Relaxed structures from a DFT study of Ta at the Σ5 (001) twist grain boundary in bcc Mo

They can include metastable forms and reference structures, such as a clean host or a free molecule. Learned potentials proposed many of the starting structures, and made any amorphous part.

A bicrystal and its third vector (Mo163Ta), relaxed in r2SCAN:
164
Lattice="9.9636 0 0.0037 0 9.9636 -0.0039 -1.9743 1.974 26.2174" pbc="T T T"
Mo 2.546 2.243 0.389
Mo 6.415 4.726 0.391
Mo 7.528 7.224 0.392
Mo 1.435 9.709 0.389
Mo 3.64 0.344 1.724
Mo 0.344 1.646 1.725
Mo 8.621 5.325 1.724
Mo 5.328 6.626 1.727
Mo 7.366 2.422 1.923
Mo 4.48 3.485 1.946
Mo 1.598 4.549 1.918
Mo 2.385 7.404 1.919
Mo 9.463 8.466 1.946
Mo 6.58 9.531 1.918
Mo 8.489 0.493 3.416
Mo 5.458 1.495 3.412
Mo 2.486 2.451 3.398
Mo 9.465 3.484 3.41
Mo 6.48 4.517 3.399
Mo 3.506 5.475 3.415
Mo 0.476 6.477 3.408
Mo 7.468 7.432 3.401
Mo 4.484 8.465 3.405
Mo 1.498 9.499 3.393
Mo 3.489 0.489 4.942
Mo 0.495 1.504 4.936
Mo 8.47 5.47 4.946
Mo 5.477 6.484 4.94
Mo 7.469 2.489 4.985
Mo 4.486 3.486 5.001
Mo 1.499 4.481 4.99
Mo 2.488 7.47 4.982
Mo 9.467 8.466 5
Mo 6.481 9.461 4.989
Mo 2.492 2.489 6.547
Mo 9.467 3.485 6.547
Mo 6.473 4.485 6.542
Mo 0.495 6.474 6.549
Mo 4.486 8.466 6.542
Mo 1.492 9.465 6.535
Mo 5.479 1.492 6.552
Mo 3.49 5.476 6.557
Mo 7.473 7.47 6.551
Mo 8.473 10.455 6.551
Mo 0.5 1.492 8.086
Mo 7.478 2.49 8.11
Mo 8.466 5.481 8.106
Mo 5.478 6.474 8.102
Mo 2.494 7.472 8.108
Mo -0.493 8.457 8.149
Mo 6.477 9.469 8.149
Mo 3.485 10.461 8.09
Mo 4.488 3.476 8.155
Mo 1.494 4.491 8.151
Mo 5.483 1.491 9.688
Mo 2.502 2.534 9.693
Mo -0.478 3.481 9.682
Mo 6.457 4.484 9.686
Mo 3.481 5.446 9.705
Mo 0.495 6.473 9.689
Mo 7.478 7.506 9.705
Mo 4.506 8.46 9.679
Mo 1.48 9.466 9.677
Mo 8.463 10.423 9.689
Mo 0.5 1.511 11.12
Mo 3.426 10.419 11.136
Mo 7.574 2.559 11.178
Mo 8.363 5.398 11.185
Mo 5.483 6.478 11.164
Mo 2.592 7.529 11.177
Mo 4.646 3.339 11.372
Mo 1.34 4.631 11.379
Mo -0.369 8.318 11.356
Mo 6.332 9.604 11.371
Mo 2.442 2.721 12.719
Mo 3.55 5.222 12.719
Mo 7.409 7.703 12.728
Mo 8.518 10.205 12.704
Mo 6.397 4.893 13.118
Mo 4.509 8.085 13.051
Ta 1.424 9.87 13.106
Mo -0.353 2.986 13.163
Mo 6.745 2.029 13.496
Mo -0.745 5.891 13.484
Mo 1.763 6.998 13.507
Mo 4.238 10.883 13.492
Mo 4.862 3.119 14.848
Mo 1.156 4.816 14.84
Mo 6.149 9.788 14.833
Mo -0.124 8.071 14.855
Mo 4.076 6.053 15.043
Mo 6.917 6.844 15.033
Mo -0.915 11.035 15.033
Mo 1.976 1.906 15.078
Mo 7.996 3.964 15.051
Mo 3.03 8.944 15.093
Mo 6.967 1.961 16.51
Mo 0.016 2.986 16.531
Mo 3.011 3.963 16.527
Mo 6.003 4.936 16.532
Mo -0.939 5.959 16.51
Mo 1.979 6.944 16.522
Mo 4.999 7.966 16.529
Mo 7.992 8.94 16.524
Mo 1.022 9.924 16.532
Mo 4.052 10.945 16.523
Mo 2.016 1.965 18.124
Mo 4.995 2.968 18.064
Mo 7.993 3.958 18.115
Mo 1.025 4.957 18.063
Mo 4.009 5.957 18.108
Mo 7 6.946 18.112
Mo 0.013 7.95 18.062
Mo 3.011 8.943 18.128
Mo 6.01 9.938 18.061
Mo -0.972 10.938 18.102
Mo 6.996 1.97 19.658
Mo 0.022 2.966 19.668
Mo 3.011 3.959 19.666
Mo 6.004 4.953 19.677
Mo -0.975 5.954 19.664
Mo 2.011 6.952 19.659
Mo 5.004 7.947 19.668
Mo 7.993 8.939 19.666
Mo 1.021 9.936 19.675
Mo 4.009 10.936 19.668
Mo 5.005 2.966 21.218
Mo 1.017 4.961 21.222
Mo 4.008 5.95 21.234
Mo 0.022 7.947 21.215
Mo 6 9.943 21.221
Mo -0.975 10.932 21.229
Mo 2.008 1.969 21.276
Mo 8.004 3.957 21.274
Mo 6.989 6.95 21.272
Mo 3.023 8.939 21.275
Mo 6.994 1.987 22.8
Mo 0.021 2.965 22.811
Mo 3.015 3.938 22.806
Mo 6.036 4.96 22.82
Mo -1.012 5.948 22.813
Mo 2.012 6.969 22.799
Mo 5.004 7.946 22.809
Mo 7.996 8.92 22.807
Mo 1.054 9.942 22.817
Mo 3.971 10.931 22.816
Mo 5.005 2.96 24.274
Mo 1.087 5.06 24.294
Mo 3.941 5.846 24.296
Mo 0.022 7.943 24.27
Mo 6.068 10.042 24.293
Mo -1.04 10.83 24.292
Mo 1.865 2.118 24.494
Mo -1.82 3.811 24.483
Mo 6.846 7.099 24.494
Mo 3.164 8.79 24.486
Mo 6.244 4.895 25.829
Mo -1.219 6.009 25.823
Mo 1.263 9.878 25.823
Mo 3.764 10.99 25.826
Mo 6.575 2.046 26.211
Mo 3.419 3.89 26.215
Mo 1.588 7.033 26.214
Mo -1.562 8.873 26.211

A bicrystal and its third vector (Mo81Ta), relaxed in r2SCAN:
82
Lattice="4.9818 -4.9818 0.0056 4.9818 4.9818 0.0003 -1.9686 1.9701 26.2364" pbc="T T T"
Mo 8.54 0.09 0.008
Mo 5.402 1.909 0.003
Mo 1.435 -0.254 0.387
Mo 2.552 2.249 0.389
Mo 5.335 -3.336 1.732
Mo 3.636 0.35 1.728
Mo 6.584 -0.429 1.922
Mo 7.368 2.425 1.924
Mo 4.484 3.489 1.946
Mo 4.486 -1.495 3.409
Mo 1.501 -0.463 3.399
Mo 8.492 0.496 3.419
Mo 5.46 1.498 3.413
Mo 2.489 2.456 3.401
Mo 5.48 -3.474 4.942
Mo 3.491 0.492 4.946
Mo 2.49 -2.489 4.985
Mo 6.483 -0.498 4.993
Mo 4.487 3.489 5.001
Mo 4.487 -1.494 6.547
Mo 1.493 -0.495 6.541
Mo 2.494 2.491 6.549
Mo 8.474 0.497 6.56
Mo 5.479 1.495 6.555
Mo 2.497 -2.489 8.112
Mo 3.487 0.501 8.098
Mo 0.501 1.494 8.092
Mo 6.479 -0.489 8.152
Mo 4.49 3.479 8.153
Mo 4.506 -1.502 9.685
Mo 1.479 -0.496 9.688
Mo 8.461 0.467 9.703
Mo 5.482 1.493 9.697
Mo 2.504 2.532 9.698
Mo 0.5 1.515 11.132
Mo 2.593 -2.43 11.185
Mo 3.422 0.446 11.152
Mo 6.336 -0.363 11.38
Mo 4.615 3.35 11.36
Mo 2.431 2.707 12.739
Mo 3.532 5.215 12.725
Mo 4.565 -1.957 13.125
Ta 1.424 -0.102 13.121
Mo 4.234 0.902 13.5
Mo 6.747 2.004 13.513
Mo 6.148 -0.17 14.862
Mo 4.881 3.084 14.882
Mo 3.046 -1.028 15.107
Mo -0.9 1.064 15.055
Mo 1.976 1.894 15.089
Mo 4.061 0.975 16.543
Mo 6.979 1.951 16.539
Mo 3.022 3.954 16.542
Mo 5.01 -2.004 16.556
Mo 1.034 -0.05 16.553
Mo 3.024 -1.028 18.149
Mo 6.023 -0.031 18.089
Mo -0.959 0.969 18.129
Mo 2.031 1.958 18.143
Mo 5.009 2.962 18.088
Mo 1.035 -0.035 19.699
Mo 4.022 0.965 19.691
Mo 7.009 1.963 19.681
Mo 0.035 2.958 19.688
Mo 3.025 3.951 19.685
Mo 6.014 -0.027 21.248
Mo 5.019 2.959 21.239
Mo 3.037 -1.03 21.3
Mo -0.959 0.961 21.255
Mo 2.022 1.963 21.296
Mo 1.068 -0.026 22.842
Mo 3.985 0.959 22.84
Mo 7.008 1.982 22.821
Mo 0.035 2.958 22.83
Mo 3.028 3.931 22.826
Mo 6.084 0.075 24.319
Mo 5.018 2.955 24.291
Mo 3.954 5.838 24.317
Mo 3.178 -1.181 24.511
Mo 1.878 2.112 24.515
Mo 1.278 -0.09 25.85
Mo 3.776 1.021 25.848
